Relaxed structures from a DFT study of the reaction GeH4(g) + Cl* → H* + GeH3Cl(g) (exchange with a surface group; the two bonds swap partners) at a surface Si atom on Cl-covered Si(110)

They can include metastable forms and reference structures, such as a clean host or a free molecule. Learned potentials proposed many of the starting structures, and made any amorphous part.

A slab (Cl12H12Si60), relaxed in r2SCAN+rVV10 with the first 24 atoms held:
84
Lattice="11.5311 0 0 0 10.8716 0 0 0 27.5" pbc="T T F"
H 0 0.499 6
H 3.844 0.499 6
H 7.687 0.499 6
H 1.922 3.578 6
H 5.766 3.578 6
H 9.609 3.578 6
H 0 5.934 6
H 3.844 5.934 6
H 7.687 5.934 6
H 1.922 9.014 6
H 5.766 9.014 6
H 9.609 9.014 6
Si 0 1.359 7.217
Si 3.844 1.359 7.217
Si 7.687 1.359 7.217
Si 1.922 2.718 7.217
Si 5.766 2.718 7.217
Si 9.609 2.718 7.217
Si 0 6.795 7.217
Si 3.844 6.795 7.217
Si 7.687 6.795 7.217
Si 1.922 8.154 7.217
Si 5.766 8.154 7.217
Si 9.609 8.154 7.217
Si 1.922 4.077 9.131
Si 5.765 4.077 9.131
Si 9.609 4.077 9.131
Si 0 5.434 9.128
Si 3.843 5.434 9.128
Si 7.687 5.434 9.128
Si 1.922 9.513 9.131
Si 5.765 9.513 9.131
Si 9.609 9.513 9.131
Si 0 10.87 9.128
Si 3.843 10.87 9.128
Si 7.687 10.87 9.128
Si 0 1.364 11.041
Si 3.843 1.364 11.041
Si 7.687 1.363 11.041
Si 1.921 2.713 11.048
Si 5.765 2.713 11.048
Si 9.609 2.713 11.048
Si -0.001 6.799 11.041
Si 3.843 6.799 11.041
Si 7.687 6.799 11.041
Si 1.921 8.149 11.048
Si 5.765 8.149 11.048
Si 9.609 8.149 11.048
Si -0.001 5.419 12.941
Si 3.843 5.419 12.941
Si 7.687 5.419 12.941
Si -0.001 10.855 12.941
Si 3.843 10.855 12.941
Si 7.687 10.855 12.941
Si 1.921 4.092 12.954
Si 5.765 4.091 12.954
Si 9.609 4.091 12.954
Si 1.921 9.527 12.954
Si 5.765 9.527 12.954
Si 9.609 9.527 12.954
Si -0.001 1.387 14.802
Si 3.843 1.387 14.801
Si 7.687 1.387 14.802
Si 1.921 2.682 14.817
Si 5.765 2.682 14.817
Si 9.608 2.682 14.817
Si -0.001 6.823 14.801
Si 3.843 6.823 14.802
Si 7.687 6.823 14.801
Si 1.921 8.118 14.817
Si 5.765 8.118 14.817
Si 9.608 8.118 14.817
Cl 0 0.555 16.672
Cl 3.843 0.554 16.67
Cl 7.685 0.554 16.671
Cl 1.922 3.447 16.717
Cl 5.764 3.445 16.717
Cl 9.608 3.445 16.718
Cl 3.843 5.991 16.672
Cl 7.687 5.99 16.671
Cl 11.529 5.99 16.671
Cl 1.921 8.883 16.717
Cl 5.765 8.882 16.718
Cl 9.609 8.881 16.718

A slab (Cl12GeH16Si60), relaxed in r2SCAN+rVV10 with the first 24 atoms held:
89
Lattice="11.5311 0 0 0 10.8716 0 0 0 27.5" pbc="T T F"
H 0 0.499 6
H 3.844 0.499 6
H 7.687 0.499 6
H 1.922 3.578 6
H 5.766 3.578 6
H 9.609 3.578 6
H 0 5.934 6
H 3.844 5.934 6
H 7.687 5.934 6
H 1.922 9.014 6
H 5.766 9.014 6
H 9.609 9.014 6
Si 0 1.359 7.217
Si 3.844 1.359 7.217
Si 7.687 1.359 7.217
Si 1.922 2.718 7.217
Si 5.766 2.718 7.217
Si 9.609 2.718 7.217
Si 0 6.795 7.217
Si 3.844 6.795 7.217
Si 7.687 6.795 7.217
Si 1.922 8.154 7.217
Si 5.766 8.154 7.217
Si 9.609 8.154 7.217
Si 1.922 4.077 9.133
Si 5.765 4.077 9.132
Si 9.609 4.077 9.133
Si 0 5.433 9.126
Si 3.843 5.434 9.127
Si 7.687 5.434 9.126
Si 1.922 9.513 9.133
Si 5.765 9.512 9.133
Si 9.609 9.513 9.133
Si 0 10.87 9.126
Si 3.844 10.869 9.126
Si 7.687 10.869 9.126
Si 0 1.363 11.039
Si 3.843 1.363 11.037
Si 7.687 1.364 11.037
Si 0 6.799 11.037
Si 3.843 6.799 11.039
Si 7.687 6.799 11.038
Si 1.921 2.713 11.053
Si 5.765 2.713 11.05
Si 9.609 2.713 11.053
Si 1.921 8.149 11.052
Si 5.765 8.148 11.053
Si 9.609 8.149 11.052
Si 0 5.419 12.934
Si 3.843 5.419 12.936
Si 7.687 5.419 12.935
Si 0 10.855 12.936
Si 3.843 10.852 12.932
Si 7.687 10.853 12.932
Si 1.921 4.091 12.962
Si 5.765 4.092 12.957
Si 9.609 4.091 12.963
Si 1.921 9.526 12.962
Si 5.765 9.525 12.962
Si 9.609 9.526 12.961
Si -0.001 1.384 14.797
Si 3.843 1.382 14.789
Si 7.687 1.383 14.789
Si 1.922 2.678 14.826
Si 5.764 2.676 14.818
Si 9.608 2.678 14.828
Si -0.001 6.819 14.794
Si 3.844 6.819 14.798
Si 7.686 6.818 14.796
Si 1.921 8.113 14.827
Si 5.765 8.114 14.829
Si 9.608 8.113 14.826
Cl 0.001 0.514 16.649
Cl 3.848 0.512 16.641
Cl 7.684 0.512 16.64
Cl 7.688 5.949 16.648
Cl 11.53 5.944 16.644
Cl 1.93 3.403 16.743
Cl 5.763 3.407 16.733
Cl 9.602 3.401 16.746
Cl 3.844 5.953 16.651
Cl 1.92 8.844 16.742
Cl 5.767 8.844 16.744
Cl 9.609 8.843 16.741
H 5.774 0.022 19.277
H 7.004 2.162 19.546
H 4.522 2.129 19.68
Ge 5.795 1.361 20
H 5.879 1.122 21.5

A slab (Cl12GeH16Si60), relaxed in r2SCAN+rVV10 with the first 24 atoms held:
89
Lattice="11.5311 0 0 0 10.8716 0 0 0 27.5" pbc="T T F"
H 0 0.499 6
H 3.844 0.499 6
H 7.687 0.499 6
H 1.922 3.578 6
H 5.766 3.578 6
H 9.609 3.578 6
H 0 5.934 6
H 3.844 5.934 6
H 7.687 5.934 6
H 1.922 9.014 6
H 5.766 9.014 6
H 9.609 9.014 6
Si 0 1.359 7.217
Si 3.844 1.359 7.217
Si 7.687 1.359 7.217
Si 1.922 2.718 7.217
Si 5.766 2.718 7.217
Si 9.609 2.718 7.217
Si 0 6.795 7.217
Si 3.844 6.795 7.217
Si 7.687 6.795 7.217
Si 1.922 8.154 7.217
Si 5.766 8.154 7.217
Si 9.609 8.154 7.217
Si 0 0 9.132
Si 3.843 0 9.132
Si 7.687 0 9.133
Si 1.922 4.079 9.127
Si 5.766 4.079 9.126
Si 9.609 4.078 9.127
Si 0 5.436 9.132
Si 3.844 5.436 9.132
Si 7.687 5.435 9.131
Si 1.922 9.514 9.127
Si 5.766 9.515 9.127
Si 9.609 9.515 9.126
Si 0 1.364 11.05
Si 3.843 1.364 11.05
Si 1.922 2.714 11.039
Si 5.765 2.713 11.037
Si 9.609 2.713 11.039
Si 7.688 6.8 11.049
Si 1.922 8.149 11.039
Si 5.766 8.149 11.04
Si 9.609 8.149 11.038
Si 7.687 1.363 11.053
Si 0 6.799 11.051
Si 3.844 6.8 11.052
Si 1.922 4.095 12.937
Si 5.765 4.094 12.933
Si 9.61 4.093 12.937
Si 1.921 9.529 12.937
Si 5.766 9.529 12.938
Si 9.61 9.53 12.936
Si 0 5.422 12.961
Si 3.844 5.422 12.96
Si 7.688 5.42 12.955
Si 0.001 10.858 12.957
Si 3.843 10.856 12.956
Si 7.687 10.857 12.963
Si 0.001 1.397 14.821
Si 3.843 1.396 14.819
Si 7.687 1.398 14.828
Si 1.922 2.692 14.796
Si 5.765 2.691 14.79
Si 9.61 2.692 14.798
Si 0 6.834 14.825
Si 3.844 6.833 14.826
Si 7.688 6.833 14.817
Si 1.922 8.128 14.799
Si 5.766 8.127 14.799
Si 9.609 8.129 14.795
Cl 5.756 3.554 16.644
Cl 0.002 0.65 16.729
Cl 3.848 0.652 16.728
Cl 7.681 0.668 16.743
Cl 1.922 3.548 16.655
Cl 9.615 3.545 16.657
Cl 3.843 6.095 16.737
Cl 7.692 6.083 16.724
Cl 11.529 6.093 16.736
Cl 1.924 8.983 16.658
Cl 5.774 8.98 16.659
Cl 9.599 8.987 16.652
H 7.822 4.023 19.23
H 5.694 5.291 19.342
Ge 6.768 4.595 20.165
H 6.141 3.468 20.971
H 7.411 5.602 21.105

A slab (Cl12GeH16Si60), relaxed in r2SCAN+rVV10 with the first 24 atoms held:
89
Lattice="11.5311 0 0 0 10.8716 0 0 0 27.5" pbc="T T F"
H 0 0.499 6
H 3.844 0.499 6
H 7.687 0.499 6
H 1.922 3.578 6
H 5.766 3.578 6
H 9.609 3.578 6
H 0 5.934 6
H 3.844 5.934 6
H 7.687 5.934 6
H 1.922 9.014 6
H 5.766 9.014 6
H 9.609 9.014 6
Si 0 1.359 7.217
Si 3.844 1.359 7.217
Si 7.687 1.359 7.217
Si 1.922 2.718 7.217
Si 5.766 2.718 7.217
Si 9.609 2.718 7.217
Si 0 6.795 7.217
Si 3.844 6.795 7.217
Si 7.687 6.795 7.217
Si 1.922 8.154 7.217
Si 5.766 8.154 7.217
Si 9.609 8.154 7.217
Si 1.922 4.075 9.138
Si 5.766 4.075 9.138
Si 9.609 4.076 9.138
Si 0 5.432 9.121
Si 3.843 5.432 9.119
Si 7.687 5.432 9.122
Si 1.922 9.511 9.139
Si 5.766 9.511 9.138
Si 9.609 9.511 9.138
Si 0 10.868 9.121
Si 3.844 10.868 9.122
Si 7.688 10.868 9.12
Si 0 1.363 11.027
Si 3.844 1.363 11.028
Si 7.688 1.364 11.025
Si 0 6.799 11.027
Si 3.844 6.8 11.022
Si 7.688 6.798 11.029
Si 1.922 2.712 11.064
Si 5.766 2.713 11.064
Si 9.609 2.713 11.064
Si 1.921 8.149 11.065
Si 5.766 8.148 11.064
Si 9.609 8.148 11.064
Si 0 5.416 12.915
Si 3.844 5.415 12.906
Si 7.688 5.416 12.918
Si -0.001 10.853 12.915
Si 3.843 10.852 12.917
Si 7.688 10.852 12.911
Si 1.922 4.088 12.983
Si 5.766 4.088 12.984
Si 9.61 4.087 12.985
Si 1.921 9.525 12.985
Si 5.766 9.525 12.982
Si 9.609 9.524 12.983
Si 0.001 1.372 14.773
Si 3.843 1.371 14.776
Si 7.687 1.37 14.769
Si 0.001 6.806 14.774
Si 3.845 6.809 14.758
Si 7.689 6.807 14.777
Si 1.923 2.666 14.853
Si 5.766 2.664 14.853
Si 9.609 2.663 14.854
Si 1.923 8.1 14.854
Si 5.767 8.101 14.851
Si 9.611 8.101 14.853
Cl 3.842 5.807 16.542
Cl 0.01 0.387 16.564
Cl 3.841 0.389 16.57
Cl 7.681 0.378 16.558
Cl 7.684 5.832 16.575
Cl 11.527 5.822 16.566
Cl 1.919 3.291 16.81
Cl 5.771 3.289 16.809
Cl 9.601 3.289 16.81
Cl 1.932 8.717 16.813
Cl 5.753 8.719 16.81
Cl 9.618 8.731 16.807
H 5.995 5.136 19.297
H 3.54 5.09 19.641
H 4.746 7.262 19.605
Ge 4.832 5.802 20.017
H 5.046 5.705 21.52

A slab (Cl11H13Si60), relaxed in r2SCAN+rVV10 with the first 24 atoms held:
84
Lattice="11.5311 0 0 0 10.8716 0 0 0 27.5" pbc="T T F"
H 0 0.499 6
H 3.844 0.499 6
H 7.687 0.499 6
H 1.922 3.578 6
H 5.766 3.578 6
H 9.609 3.578 6
H 0 5.934 6
H 3.844 5.934 6
H 7.687 5.934 6
H 1.922 9.014 6
H 5.766 9.014 6
H 9.609 9.014 6
Si 0 1.359 7.217
Si 3.844 1.359 7.217
Si 7.687 1.359 7.217
Si 1.922 2.718 7.217
Si 5.766 2.718 7.217
Si 9.609 2.718 7.217
Si 0 6.795 7.217
Si 3.844 6.795 7.217
Si 7.687 6.795 7.217
Si 1.922 8.154 7.217
Si 5.766 8.154 7.217
Si 9.609 8.154 7.217
Si 1.919 4.075 9.139
Si 5.766 4.078 9.116
Si 9.614 4.075 9.14
Si 0.001 5.443 9.141
Si 3.842 5.432 9.12
Si 7.69 5.431 9.117
Si 1.919 9.511 9.134
Si 5.766 9.517 9.133
Si 9.612 9.512 9.133
Si 0 10.868 9.12
Si 3.839 10.869 9.133
Si 7.693 10.87 9.134
Si 0 1.347 11.036
Si 5.768 2.695 11.007
Si 3.839 6.808 11.02
Si 7.691 6.809 11.014
Si 3.84 1.356 11.055
Si 7.695 1.355 11.058
Si 1.916 2.708 11.063
Si 9.617 2.709 11.065
Si -0.001 6.809 11.066
Si 1.925 8.16 11.064
Si 5.764 8.158 11.054
Si 9.605 8.161 11.062
Si 5.767 4.086 12.87
Si 3.845 5.405 12.887
Si 7.687 5.405 12.881
Si 0 10.822 12.924
Si 3.853 0.007 12.99
Si 7.677 0.01 12.995
Si 1.914 4.088 12.975
Si 9.617 4.089 12.977
Si 0.001 5.439 12.982
Si 1.945 9.517 12.993
Si 5.766 9.532 12.975
Si 9.584 9.52 12.993
Si 3.883 1.447 14.844
Si 11.529 1.354 14.766
Si 1.908 2.668 14.843
Si 9.619 2.67 14.845
Si 5.763 2.803 14.796
Si 3.869 6.758 14.767
Si 7.663 6.757 14.762
Si 5.766 8.09 14.814
Si 7.646 1.447 14.853
Si 0.002 6.844 14.863
Si 1.963 8.087 14.859
Si 9.57 8.085 14.857
H 5.753 3.611 16.036
Cl 3.97 5.736 16.549
Cl 7.564 5.728 16.539
Cl 11.526 0.375 16.566
Cl 3.953 0.645 16.733
Cl 7.588 0.641 16.741
Cl 0.002 6.03 16.744
Cl 5.766 8.825 16.729
Cl 1.818 3.392 16.762
Cl 9.721 3.389 16.765
Cl 2.103 8.836 16.764
Cl 9.428 8.831 16.764
